Relaxed structures from a DFT study of B on Si's site next to Ga on Si's site in SiO2 (P3221)

They can include metastable forms, forms that only their symmetry keeps from distorting, and reference structures, such as a clean host or a free molecule. Many lattices were held, and may come from another functional. Learned potentials proposed many of the starting structures, and made any amorphous part.

A supercell with the defect (1 B, 1 Ga, 48 O and 22 Si atoms, charge -1, net moment 1 μB), relaxed in r2SCAN:
72
Lattice="0 -8.5203 -5.416 0 8.5203 -5.416 9.8384 0 -5.416" pbc="T T T"
O 8.129 0.558 -13.902
O 6.257 -1.15 -13.302
O 8.536 3.011 -13.206
Si 7.219 -0.005 -12.698
Si 9.652 -4.253 -12.639
Ga 9.605 4.297 -12.537
O 8.691 -3.146 -11.961
O 6.285 1.132 -12.032
O 8.442 5.615 -11.815
O 3.23 -0.621 -11.467
O 8.15 -0.612 -11.525
O 5.762 3.634 -11.449
Si 3.72 -2.011 -10.818
Si 8.675 -1.976 -10.846
Si 6.256 2.222 -10.839
B 8.615 6.639 -10.718
O 7.736 -6.025 -10.26
O 7.709 2.381 -10.164
O 2.77 2.549 -10.215
O 5.153 -1.769 -10.109
O 2.635 -2.491 -9.73
O 7.672 -2.428 -9.66
O 5.215 1.738 -9.698
O 7.743 6.103 -9.682
O 0.317 1.82 -9.617
Si 1.153 -2.218 -9.119
Si 3.763 2.023 -9.054
Si 6.257 6.286 -9.092
Si 8.657 -6.518 -9.011
Si 6.216 -2.251 -8.991
Si 8.716 1.92 -8.979
O 5.743 -3.666 -8.377
O 0.72 -3.582 -8.366
O 3.199 0.659 -8.417
O 5.729 4.896 -8.44
O 8.2 0.557 -8.29
O 1.287 -1.067 -7.966
O 3.865 3.143 -7.896
O 8.745 3.096 -7.866
O 3.878 -5.42 -7.835
O 6.289 -1.163 -7.806
Si 2.246 0.026 -7.271
Si 4.81 4.281 -7.257
Si 4.821 -4.278 -7.201
Si 7.263 -0.068 -7.119
O 1.379 -7.361 -6.557
O 3.866 -3.142 -6.577
O 6.293 1.102 -6.558
O 1.36 1.173 -6.562
O 3.882 5.411 -6.579
O 3.217 -0.638 -6.156
O 0.774 -4.864 -6.077
O 5.74 3.632 -6.104
O 8.166 -0.655 -5.929
O 0.803 3.689 -5.789
Si 3.769 -1.98 -5.458
Si 1.292 -6.23 -5.399
Si 6.261 2.258 -5.433
Si 1.309 2.255 -5.343
O 0.137 6.745 -4.855
O 0.308 -1.69 -4.841
O 5.234 -1.728 -4.826
O 2.807 2.421 -4.747
O 2.769 -2.434 -4.282
O 0.346 1.649 -4.174
O 5.283 1.788 -4.23
Si 1.29 -2.22 -3.652
Si 3.819 1.98 -3.583
O 0.755 -3.588 -3.065
O 3.312 0.606 -2.919
O 1.366 -1.084 -2.495
Si 2.307 0.014 -1.798

A supercell with the defect (1 B, 1 Ga, 48 O and 22 Si atoms, charge -1, net moment 1 μB), relaxed in HSE06:
72
Lattice="0 -8.5203 -5.416 0 8.5203 -5.416 9.8384 0 -5.416" pbc="T T T"
O 8.127 0.566 -13.896
O 6.254 -1.139 -13.304
O 8.548 3.019 -13.222
Si 7.222 -0.007 -12.699
Si 9.657 -4.253 -12.64
Ga 9.629 4.275 -12.55
O 8.698 -3.158 -11.951
O 6.297 1.125 -12.02
O 8.454 5.597 -11.812
O 3.234 -0.634 -11.476
O 8.156 -0.625 -11.54
O 5.775 3.626 -11.46
Si 3.715 -2.018 -10.815
Si 8.67 -1.982 -10.849
Si 6.254 2.218 -10.837
B 8.604 6.642 -10.702
O 7.721 -6.027 -10.255
O 7.698 2.379 -10.15
O 2.756 2.551 -10.204
O 5.134 -1.768 -10.092
O 2.618 -2.493 -9.743
O 7.655 -2.427 -9.676
O 5.201 1.744 -9.71
O 7.727 6.109 -9.69
O 0.303 1.818 -9.631
Si 1.147 -2.212 -9.118
Si 3.759 2.033 -9.054
Si 6.256 6.297 -9.089
Si 8.65 -6.518 -9.018
Si 6.212 -2.245 -8.991
Si 8.712 1.923 -8.977
O 5.749 -3.656 -8.369
O 0.724 -3.567 -8.353
O 3.206 0.674 -8.407
O 5.732 4.911 -8.431
O 8.205 0.568 -8.276
O 1.297 -1.054 -7.98
O 8.755 3.105 -7.878
O 3.87 3.157 -7.908
O 3.891 -5.411 -7.841
O 6.304 -1.158 -7.813
Si 2.256 0.026 -7.273
Si 4.817 4.283 -7.259
Si 4.832 -4.278 -7.199
Si 7.273 -0.071 -7.114
O 3.88 -3.152 -6.564
O 6.298 1.089 -6.55
O 1.373 1.164 -6.552
O 3.892 5.401 -6.564
O 1.39 -7.37 -6.547
O 3.224 -0.652 -6.172
O 0.777 -4.877 -6.088
O 5.745 3.618 -6.119
O 8.173 -0.672 -5.94
O 0.797 3.67 -5.797
Si 3.769 -1.984 -5.458
Si 1.289 -6.236 -5.4
Si 6.255 2.25 -5.438
Si 1.306 2.244 -5.339
O 0.293 -1.69 -4.831
O 5.219 -1.724 -4.81
O 0.121 6.742 -4.842
O 2.791 2.423 -4.729
O 2.754 -2.431 -4.297
O 0.332 1.643 -4.183
O 5.268 1.79 -4.245
Si 1.286 -2.209 -3.654
Si 3.817 1.987 -3.581
O 0.758 -3.568 -3.052
O 3.32 0.618 -2.906
O 1.375 -1.071 -2.507
Si 2.316 0.014 -1.797

A supercell with the defect (1 B, 1 Ga, 48 O and 22 Si atoms, charge -1, net moment 1 μB), relaxed in PBEsol:
72
Lattice="0 -8.5203 -5.416 0 8.5203 -5.416 9.8384 0 -5.416" pbc="T T T"
O 8.135 0.551 -13.916
O 6.27 -1.17 -13.297
O 8.532 3.004 -13.164
Si 7.225 -0.001 -12.699
Si 9.647 -4.254 -12.637
Ga 9.578 4.321 -12.512
O 8.675 -3.133 -11.98
O 6.266 1.135 -12.046
O 8.439 5.636 -11.833
O 3.233 -0.594 -11.454
O 8.156 -0.589 -11.507
O 5.753 3.647 -11.433
Si 3.723 -2.001 -10.823
Si 8.681 -1.97 -10.843
Si 6.259 2.222 -10.839
B 8.622 6.619 -10.755
O 7.757 -5.992 -10.256
O 7.725 2.388 -10.176
O 2.793 2.556 -10.228
O 5.17 -1.761 -10.128
O 2.648 -2.499 -9.722
O 5.234 1.719 -9.68
O 7.757 6.079 -9.691
O 7.688 -2.436 -9.644
O 0.337 1.82 -9.596
Si 1.152 -2.228 -9.125
Si 3.768 2.01 -9.051
Si 6.256 6.273 -9.101
Si 8.668 -6.505 -8.995
Si 6.219 -2.254 -8.989
Si 8.724 1.914 -8.979
O 5.728 4.871 -8.46
O 5.737 -3.681 -8.389
O 0.721 -3.608 -8.383
O 3.197 0.632 -8.43
O 8.208 0.532 -8.307
O 1.264 -1.081 -7.956
O 3.854 3.123 -7.874
O 3.857 -5.432 -7.824
O 6.265 -1.161 -7.795
O 8.731 3.081 -7.845
Si 2.23 0.024 -7.271
Si 4.804 4.279 -7.256
Si 4.808 -4.281 -7.2
Si 7.26 -0.066 -7.12
O 1.362 -7.346 -6.571
O 3.841 -3.137 -6.59
O 6.298 1.125 -6.569
O 1.339 1.189 -6.583
O 3.868 5.429 -6.605
O 0.777 -4.839 -6.057
O 3.198 -0.625 -6.132
O 5.741 3.66 -6.083
O 8.158 -0.639 -5.907
O 0.81 3.72 -5.784
Si 3.758 -1.982 -5.452
Si 1.298 -6.22 -5.394
Si 1.312 2.272 -5.353
Si 6.274 2.274 -5.424
O 0.328 -1.686 -4.851
O 0.144 6.749 -4.872
O 5.24 -1.721 -4.839
O 2.829 2.433 -4.777
O 2.78 -2.456 -4.255
O 0.368 1.65 -4.164
O 5.304 1.779 -4.215
Si 1.285 -2.237 -3.64
Si 3.82 1.975 -3.591
O 0.734 -3.615 -3.068
O 3.302 0.586 -2.945
O 1.346 -1.1 -2.471
Si 2.296 0.016 -1.8

A supercell with the defect (1 B, 1 Ga, 48 O and 22 Si atoms, charge -1, net moment 1 μB), relaxed in RPBE:
72
Lattice="0 -8.5203 -5.416 0 8.5203 -5.416 9.8384 0 -5.416" pbc="T T T"
O 8.131 0.532 -13.913
O 6.25 -1.182 -13.276
O 8.502 2.999 -13.172
Si 7.211 -0.004 -12.688
Si 9.643 -4.252 -12.639
Ga 9.584 4.314 -12.53
O 8.667 -3.119 -11.993
O 6.243 1.14 -12.047
O 8.426 5.646 -11.834
O 8.146 -0.574 -11.481
O 3.231 -0.574 -11.439
O 5.74 3.665 -11.427
Si 3.732 -1.992 -10.824
Si 8.688 -1.966 -10.838
Si 6.256 2.234 -10.838
B 8.633 6.636 -10.747
O 7.765 -6.003 -10.276
O 5.199 -1.75 -10.155
O 7.737 2.41 -10.195
O 2.803 2.558 -10.239
O 2.676 -2.502 -9.7
O 5.25 1.722 -9.658
O 7.778 6.078 -9.669
O 7.711 -2.457 -9.625
O 0.345 1.807 -9.583
Si 1.164 -2.232 -9.121
Si 6.263 6.265 -9.094
Si 8.662 -6.519 -8.998
Si 6.225 -2.262 -8.995
Si 8.723 1.918 -8.986
Si 3.769 2.006 -9.047
O 5.729 4.851 -8.468
O 5.725 -3.696 -8.409
O 0.729 -3.625 -8.394
O 3.201 0.614 -8.441
O 8.2 0.526 -8.325
O 1.258 -1.093 -7.933
O 3.829 3.118 -7.859
O 3.832 -5.439 -7.816
O 6.253 -1.171 -7.791
O 8.715 3.081 -7.839
Si 2.23 0.026 -7.266
Si 4.792 4.28 -7.254
Si 4.791 -4.277 -7.206
Si 7.25 -0.062 -7.125
O 1.34 -7.344 -6.58
O 3.822 -3.118 -6.609
O 6.269 1.13 -6.586
O 1.324 1.201 -6.598
O 3.849 5.441 -6.619
O 3.208 -0.595 -6.112
O 5.731 3.674 -6.065
O 0.775 -4.827 -6.047
O 8.162 -0.615 -5.904
O 0.826 3.739 -5.778
Si 3.771 -1.969 -5.454
Si 1.297 -6.219 -5.393
Si 1.32 2.281 -5.356
Si 6.267 2.273 -5.426
O 0.346 -1.679 -4.861
O 5.265 -1.716 -4.852
O 0.169 6.764 -4.881
O 2.848 2.438 -4.795
O 2.807 -2.455 -4.242
O 0.378 1.652 -4.159
O 5.314 1.765 -4.198
Si 1.298 -2.247 -3.644
Si 3.819 1.966 -3.59
O 0.757 -3.647 -3.103
O 3.289 0.568 -2.958
O 1.331 -1.126 -2.45
Si 2.283 0.011 -1.797
